Relaxed structures from a DFT study of Ge on Ga's site next to a vacancy of O in Ga2O3 (C2/m)

They can include metastable forms and reference structures, such as a clean host or a free molecule. Learned potentials proposed many of the starting structures, and made any amorphous part.

A periodic cell (Ga67GeO101, charge +1), relaxed in HSE06:
169
Lattice="-3.3664 -4.563 -11.2802 -1.3865 -12.168 5.6401 -10.8923 6.084 -5.6401" pbc="T T T"
Ga -13.562 1.527 -15.262
O -13.083 -4.573 -13.477
O -13.097 -1.517 -13.483
O -13.089 1.535 -13.49
Ga -10.192 -3.002 -12.942
Ga -10.189 0.087 -12.939
O -9.221 -1.464 -12.652
O -9.222 -4.542 -12.649
Ga -13.45 -6.085 -12.323
Ga -13.408 -3.045 -12.326
Ga -13.404 0.012 -12.328
O -5.414 -4.563 -11.652
O -11.545 -6.089 -11.621
O -11.534 -3.039 -11.639
O -11.531 0.022 -11.64
O -13.613 -7.599 -10.917
O -7.461 -6.089 -10.913
O -13.586 -4.58 -10.904
O -7.469 -3.041 -10.919
O -13.578 -1.523 -10.912
Ga -11.728 -7.612 -10.274
Ga -11.713 -10.642 -10.237
Ga -5.566 -6.084 -10.237
Ga -11.705 -4.565 -10.234
Ga -5.583 -3.044 -10.236
Ga -11.699 -1.531 -10.223
Ga -11.696 1.511 -10.228
O -9.827 -7.604 -9.874
O -3.653 -6.081 -9.913
O -9.799 -4.582 -9.902
O -9.79 -1.533 -9.907
O -9.781 1.519 -9.914
Ga -8.821 -9.12 -9.635
Ga -8.809 -6.098 -9.636
Ga -8.811 -3.058 -9.623
Ga -8.809 -0.01 -9.613
O -12.038 -12.147 -9.073
O -12.045 -9.102 -9.089
O -5.9 -7.601 -9.06
O -5.92 -4.569 -9.072
O -12.035 -3.069 -9.069
O -5.929 -1.523 -9.078
O -12.03 -0.015 -9.067
O -12.025 3.032 -9.069
O -12.056 -6.095 -9.021
O -8.381 -12.131 -7.841
O -8.43 -9.07 -7.833
O -8.416 -6.136 -7.834
O -8.407 -3.099 -7.832
O -8.368 -0.03 -7.836
Ga -5.457 -13.69 -7.295
Ga -5.45 -10.646 -7.293
Ga -11.615 -8.952 -7.312
Ga -5.345 -7.604 -7.316
Ge -11.562 -6.349 -7.302
Ga -5.442 -4.564 -7.3
Ga -11.604 -3.151 -7.294
Ga -5.466 -1.525 -7.302
Ga -11.582 -0.055 -7.287
Ga -11.582 3.014 -7.288
O -4.469 -12.169 -7.006
O -10.631 -10.509 -7.01
O -4.424 -9.147 -7.004
O -4.422 -6.063 -7.008
O -10.675 -4.766 -7.03
O -4.466 -3.039 -7.01
O -10.623 -1.606 -7
O -10.605 1.484 -7.001
O -10.602 4.55 -7.031
Ga -8.697 -13.67 -6.694
Ga -8.715 -10.622 -6.677
Ga -8.702 -4.603 -6.667
Ga -2.552 -3.039 -6.688
Ga -8.708 -1.552 -6.681
Ga -8.692 1.506 -6.688
Ga -8.451 -7.605 -6.64
O -12.911 -6.084 -6.074
O -6.811 -13.676 -6.007
O -6.807 -10.616 -6.007
O -12.939 -9.099 -5.999
O -6.681 -7.602 -5.992
O -6.797 -4.594 -6.008
O -6.815 -1.549 -6.007
O -6.809 1.515 -6.007
O -8.859 -12.14 -5.279
O -8.835 -9.068 -5.293
O -8.835 -6.132 -5.295
O -2.69 -4.55 -5.272
O -8.867 -3.088 -5.279
O -2.709 -1.506 -5.275
O -8.856 -0.018 -5.271
O -8.848 3.045 -5.28
Ga -6.969 -12.168 -4.596
Ga -6.915 -9.139 -4.565
Ga -13.111 -7.625 -4.59
Ga -6.904 -6.07 -4.565
Ga -6.956 -3.042 -4.598
Ga -6.971 0.002 -4.588
Ga -6.959 3.05 -4.589
O -11.158 -7.609 -4.408
O -5.056 -15.211 -4.274
O -5.056 -12.164 -4.273
O -5.017 -9.126 -4.263
O -5.007 -6.079 -4.258
O -11.172 -4.565 -4.289
O -5.041 -3.045 -4.269
O -11.186 -1.517 -4.256
O -5.056 0.003 -4.275
O -11.18 1.524 -4.256
Ga -4.073 -13.689 -3.985
Ga -4.046 -10.656 -3.979
Ga -10.191 -9.124 -3.991
Ga -4.025 -7.606 -3.973
Ga -10.197 -6.091 -3.994
Ga -4.03 -4.552 -3.974
Ga -10.201 -3.039 -3.97
Ga -4.065 -1.515 -3.985
Ga -10.194 0.002 -3.968
Ga -10.186 3.046 -3.98
O -7.305 -10.645 -3.433
O -7.269 -7.602 -3.44
O -7.291 -4.563 -3.435
O -7.298 -1.526 -3.434
O -7.296 1.532 -3.434
O -3.605 -13.688 -2.211
O -3.611 -10.648 -2.203
O -9.751 -9.131 -2.216
O -3.585 -7.608 -2.195
O -9.751 -6.098 -2.222
O -3.59 -4.556 -2.195
O -9.74 -3.045 -2.198
O -3.601 -1.513 -2.208
O -3.608 1.536 -2.21
Ga -6.845 -10.648 -1.654
Ga -6.831 -7.602 -1.653
Ga -6.829 -4.555 -1.659
Ga -6.838 -1.505 -1.658
O -5.864 -12.173 -1.373
O -5.852 -9.129 -1.37
O -5.843 -6.079 -1.371
O -11.997 -4.568 -1.378
O -5.853 -3.03 -1.352
Ga -3.951 -12.167 -1.058
Ga -10.084 -4.573 -1.057
Ga -3.938 0.011 -1.054
Ga -3.937 -9.129 -1.044
Ga -10.076 -7.613 -1.046
Ga -3.927 -6.084 -1.044
Ga -3.93 -3.035 -1.048
O -2.042 -9.153 -0.355
O -8.185 -7.603 -0.369
O -2.04 -6.093 -0.353
O -8.188 -4.564 -0.377
O -2.04 -3.044 -0.357
O -4.089 -10.666 0.364
O -4.094 -7.61 0.367
O -10.238 -6.078 0.356
O -4.096 -4.556 0.373
Ga -2.2 -10.634 1.044
Ga -2.207 -7.598 1.055
Ga -2.201 -4.561 1.05
O -6.43 -9.123 1.363
O -6.431 -6.078 1.366
Ga -5.447 -10.647 1.652
Ga -5.445 -7.601 1.655
O -2.504 -12.175 2.179
O -2.544 -9.123 2.208
O -2.554 -6.074 2.216
Ga -2.086 -12.179 3.973

A periodic cell (Ga67GeO101, charge +1), relaxed in DD-r2SCAN (26.5% exact exchange):
169
Lattice="-3.3153 -4.5262 -11.2031 -1.3831 -12.0698 5.6015 -10.7797 6.0349 -5.6015" pbc="T T T"
Ga -13.405 1.514 -15.158
O -12.93 -4.536 -13.386
O -12.944 -1.505 -13.392
O -12.937 1.521 -13.399
Ga -10.08 -2.978 -12.854
Ga -10.077 0.088 -12.851
O -9.113 -4.506 -12.566
O -9.113 -1.452 -12.57
Ga -13.302 -6.036 -12.239
Ga -13.261 -3.021 -12.241
Ga -13.257 0.012 -12.243
O -5.343 -4.526 -11.57
O -11.405 -3.015 -11.556
O -11.402 0.02 -11.557
O -11.416 -6.04 -11.538
O -13.47 -7.538 -10.845
O -7.376 -6.04 -10.845
O -13.443 -4.543 -10.834
O -7.385 -3.016 -10.85
O -13.437 -1.511 -10.842
Ga -11.589 -10.556 -10.166
Ga -11.602 -7.551 -10.203
Ga -5.5 -6.035 -10.168
Ga -11.58 -4.528 -10.165
Ga -5.517 -3.02 -10.168
Ga -11.575 -1.517 -10.155
Ga -11.571 1.5 -10.16
O -9.72 -7.542 -9.808
O -3.606 -6.033 -9.842
O -9.693 -4.545 -9.832
O -9.684 -1.52 -9.838
O -9.675 1.508 -9.844
Ga -8.718 -9.047 -9.571
Ga -8.706 -6.048 -9.571
Ga -8.709 -3.032 -9.558
Ga -8.707 -0.009 -9.548
O -11.918 -12.05 -9.011
O -11.924 -9.029 -9.025
O -5.84 -7.54 -8.998
O -11.934 -6.045 -8.957
O -5.86 -4.532 -9.01
O -11.915 -3.044 -9.007
O -5.869 -1.511 -9.016
O -11.911 -0.014 -9.006
O -11.907 3.008 -9.006
O -8.282 -12.034 -7.79
O -8.332 -8.998 -7.782
O -8.316 -6.086 -7.783
O -8.309 -3.073 -7.781
O -8.269 -0.029 -7.784
Ga -11.493 -8.875 -7.261
Ga -5.289 -7.543 -7.266
Ge -11.442 -6.299 -7.252
Ga -5.385 -4.526 -7.251
Ga -5.408 -1.512 -7.254
Ga -5.4 -13.58 -7.247
Ga -5.393 -10.561 -7.245
Ga -11.488 -3.126 -7.246
Ga -11.467 -0.055 -7.239
Ga -11.467 2.989 -7.239
O -4.415 -12.071 -6.961
O -10.518 -10.424 -6.965
O -4.371 -9.074 -6.96
O -4.369 -6.013 -6.963
O -10.561 -4.729 -6.984
O -4.411 -3.013 -6.965
O -10.511 -1.593 -6.955
O -10.493 1.472 -6.956
O -10.489 4.513 -6.985
Ga -8.604 -13.561 -6.65
Ga -8.621 -10.537 -6.633
Ga -8.366 -7.544 -6.596
Ga -8.61 -4.564 -6.624
Ga -2.515 -3.015 -6.643
Ga -8.614 -1.538 -6.636
Ga -8.599 1.494 -6.642
O -6.736 -13.566 -5.964
O -6.734 -10.53 -5.964
O -12.804 -9.027 -5.956
O -12.775 -6.034 -6.031
O -6.723 -4.557 -5.965
O -6.74 -1.537 -5.964
O -6.734 1.502 -5.963
O -6.609 -7.541 -5.948
O -8.749 -8.993 -5.262
O -8.749 -6.084 -5.264
O -8.772 -12.041 -5.248
O -2.66 -4.514 -5.241
O -8.779 -3.064 -5.248
O -2.677 -1.494 -5.244
O -8.768 -0.018 -5.24
O -8.76 3.019 -5.248
Ga -6.9 -12.07 -4.566
Ga -12.982 -7.564 -4.558
Ga -6.887 -3.019 -4.568
Ga -6.901 0.001 -4.559
Ga -6.889 3.025 -4.559
Ga -6.848 -9.064 -4.536
Ga -6.837 -6.022 -4.536
O -11.051 -7.547 -4.365
O -11.063 -4.529 -4.258
O -5.006 -15.089 -4.243
O -5.006 -12.066 -4.242
O -4.968 -9.053 -4.232
O -4.958 -6.03 -4.227
O -4.991 -3.021 -4.239
O -11.078 -1.505 -4.225
O -5.004 0.001 -4.245
O -11.072 1.512 -4.225
Ga -4.026 -13.579 -3.958
Ga -4 -10.569 -3.953
Ga -10.084 -9.05 -3.962
Ga -10.089 -6.041 -3.965
Ga -4.017 -1.504 -3.959
Ga -10.081 3.021 -3.953
Ga -3.979 -7.544 -3.946
Ga -3.982 -4.516 -3.948
Ga -10.095 -3.014 -3.942
Ga -10.088 0.002 -3.942
O -7.242 -10.558 -3.411
O -7.206 -7.541 -3.416
O -7.228 -4.527 -3.413
O -7.235 -1.515 -3.411
O -7.231 1.519 -3.411
O -3.561 -13.577 -2.198
O -3.567 -10.562 -2.19
O -9.648 -9.057 -2.2
O -3.542 -7.546 -2.182
O -9.648 -6.048 -2.205
O -3.546 -4.52 -2.182
O -9.638 -3.02 -2.184
O -3.557 -1.501 -2.196
O -3.564 1.522 -2.197
Ga -6.785 -10.561 -1.644
Ga -6.771 -7.54 -1.643
Ga -6.769 -4.519 -1.649
Ga -6.779 -1.493 -1.648
O -5.806 -12.074 -1.368
O -5.794 -9.055 -1.364
O -5.786 -6.03 -1.365
O -11.881 -4.531 -1.371
O -5.796 -3.006 -1.348
Ga -3.912 -12.068 -1.051
Ga -3.897 -9.055 -1.038
Ga -9.979 -7.551 -1.038
Ga -3.889 -6.035 -1.038
Ga -9.987 -4.536 -1.048
Ga -3.892 -3.011 -1.042
Ga -3.9 0.01 -1.048
O -2.021 -9.079 -0.351
O -8.107 -7.542 -0.363
O -8.11 -4.527 -0.37
O -2.02 -3.019 -0.351
O -2.02 -6.043 -0.348
O -4.055 -10.581 0.357
O -4.06 -7.55 0.359
O -10.147 -6.029 0.351
O -4.063 -4.519 0.365
Ga -2.184 -10.548 1.035
Ga -2.192 -7.537 1.046
Ga -2.186 -4.524 1.041
O -6.375 -9.051 1.355
O -6.377 -6.03 1.357
Ga -5.395 -10.562 1.639
Ga -5.394 -7.541 1.643
O -2.494 -12.076 2.164
O -2.533 -9.05 2.192
O -2.545 -6.025 2.2
Ga -2.08 -12.081 3.945

A periodic cell (Ga67GeO101, charge +1), relaxed in r2SCAN:
169
Lattice="-3.3555 -4.5596 -11.2827 -1.3864 -12.1589 5.6413 -10.8701 6.0794 -5.6413" pbc="T T T"
Ga -13.528 1.525 -15.263
O -13.039 -4.569 -13.481
O -13.052 -1.516 -13.487
O -13.045 1.533 -13.494
Ga -10.175 -3.001 -12.948
Ga -10.172 0.086 -12.945
O -9.2 -4.54 -12.657
O -9.2 -1.465 -12.662
Ga -13.421 -6.08 -12.327
Ga -13.38 -3.043 -12.329
Ga -13.377 0.012 -12.331
O -11.519 -6.084 -11.619
O -5.399 -4.56 -11.649
O -11.507 -3.037 -11.636
O -11.504 0.02 -11.637
O -13.589 -7.594 -10.925
O -7.448 -6.084 -10.925
O -13.561 -4.577 -10.913
O -7.457 -3.039 -10.929
O -13.555 -1.522 -10.922
Ga -11.705 -7.606 -10.275
Ga -11.69 -10.635 -10.238
Ga -5.555 -6.079 -10.239
Ga -11.682 -4.561 -10.236
Ga -5.572 -3.042 -10.239
Ga -11.677 -1.528 -10.226
Ga -11.673 1.511 -10.231
O -9.809 -7.598 -9.87
O -3.647 -6.077 -9.911
O -9.781 -4.578 -9.9
O -9.771 -1.531 -9.906
O -9.763 1.519 -9.912
Ga -8.797 -9.114 -9.638
Ga -8.786 -6.092 -9.639
Ga -8.788 -3.054 -9.623
Ga -8.786 -0.009 -9.613
O -12.031 -12.14 -9.076
O -12.037 -9.096 -9.09
O -5.906 -7.596 -9.063
O -5.926 -4.566 -9.075
O -12.028 -3.065 -9.072
O -5.935 -1.522 -9.081
O -12.024 -0.013 -9.07
O -12.019 3.031 -9.072
O -12.045 -6.09 -9.022
O -8.346 -12.124 -7.844
O -8.396 -9.067 -7.838
O -8.381 -6.129 -7.839
O -8.372 -3.093 -7.836
O -8.333 -0.028 -7.838
Ga -5.451 -13.68 -7.301
Ga -5.445 -10.639 -7.299
Ga -11.592 -8.944 -7.315
Ga -5.342 -7.599 -7.32
Ge -11.534 -6.349 -7.304
Ga -5.437 -4.559 -7.305
Ga -11.587 -3.147 -7.3
Ga -5.46 -1.523 -7.307
Ga -11.565 -0.054 -7.293
Ga -11.565 3.012 -7.293
O -4.458 -12.16 -7.012
O -10.608 -10.504 -7.018
O -4.415 -9.141 -7.011
O -4.413 -6.058 -7.015
O -10.649 -4.758 -7.036
O -4.455 -3.036 -7.017
O -10.601 -1.603 -7.008
O -10.583 1.484 -7.009
O -10.579 4.547 -7.04
Ga -8.679 -13.662 -6.697
Ga -8.697 -10.616 -6.68
Ga -8.686 -4.597 -6.672
Ga -2.544 -3.037 -6.691
Ga -8.69 -1.549 -6.684
Ga -8.674 1.506 -6.69
Ga -8.442 -7.6 -6.645
O -12.883 -6.079 -6.068
O -6.795 -13.667 -6.003
O -6.792 -10.61 -6.004
O -12.91 -9.094 -5.996
O -6.669 -7.597 -5.988
O -6.782 -4.589 -6.005
O -6.798 -1.546 -6.003
O -6.793 1.514 -6.003
O -8.847 -12.132 -5.288
O -8.824 -9.063 -5.301
O -8.823 -6.127 -5.302
O -2.688 -4.547 -5.281
O -8.854 -3.084 -5.287
O -2.706 -1.506 -5.284
O -8.843 -0.017 -5.279
O -8.835 3.042 -5.288
Ga -6.958 -12.159 -4.598
Ga -6.907 -9.131 -4.567
Ga -13.089 -7.617 -4.59
Ga -6.896 -6.067 -4.567
Ga -6.946 -3.042 -4.6
Ga -6.96 0.001 -4.591
Ga -6.948 3.047 -4.591
O -11.14 -7.602 -4.401
O -5.05 -15.2 -4.271
O -5.05 -12.155 -4.27
O -5.011 -9.12 -4.261
O -5.001 -6.075 -4.255
O -11.154 -4.562 -4.285
O -5.035 -3.044 -4.266
O -11.169 -1.516 -4.253
O -5.048 0.001 -4.273
O -11.163 1.523 -4.253
Ga -4.062 -13.68 -3.984
Ga -4.036 -10.648 -3.978
Ga -10.168 -9.117 -3.987
Ga -4.014 -7.6 -3.972
Ga -10.173 -6.086 -3.99
Ga -4.018 -4.549 -3.974
Ga -10.178 -3.036 -3.968
Ga -4.053 -1.515 -3.985
Ga -10.171 0.002 -3.967
Ga -10.164 3.043 -3.979
O -7.311 -10.636 -3.436
O -7.275 -7.596 -3.441
O -7.297 -4.56 -3.437
O -7.303 -1.527 -3.436
O -7.301 1.529 -3.436
O -3.582 -13.678 -2.213
O -3.587 -10.64 -2.205
O -9.716 -9.123 -2.215
O -3.563 -7.603 -2.197
O -9.716 -6.092 -2.22
O -3.567 -4.554 -2.197
O -9.705 -3.042 -2.199
O -3.578 -1.512 -2.211
O -3.584 1.533 -2.212
Ga -6.839 -10.64 -1.658
Ga -6.825 -7.596 -1.657
Ga -6.823 -4.553 -1.663
Ga -6.833 -1.505 -1.662
O -5.852 -12.163 -1.38
O -5.84 -9.122 -1.376
O -5.832 -6.074 -1.377
O -11.974 -4.564 -1.383
O -5.842 -3.028 -1.358
Ga -3.943 -12.158 -1.06
Ga -10.066 -4.569 -1.057
Ga -3.923 -3.034 -1.051
Ga -3.932 0.009 -1.057
Ga -3.93 -9.123 -1.047
Ga -10.057 -7.607 -1.046
Ga -3.921 -6.08 -1.047
O -2.037 -9.144 -0.35
O -8.169 -7.597 -0.363
O -8.172 -4.561 -0.37
O -2.035 -3.041 -0.352
O -2.036 -6.087 -0.348
O -4.086 -10.659 0.357
O -4.091 -7.605 0.359
O -10.224 -6.073 0.352
O -4.094 -4.552 0.365
Ga -2.199 -10.627 1.044
Ga -2.201 -4.558 1.05
Ga -2.207 -7.593 1.054
O -6.422 -9.118 1.367
O -6.424 -6.075 1.37
Ga -5.434 -10.64 1.654
Ga -5.432 -7.597 1.657
O -2.521 -12.164 2.18
O -2.56 -9.117 2.207
O -2.571 -6.069 2.215
Ga -2.091 -12.169 3.971
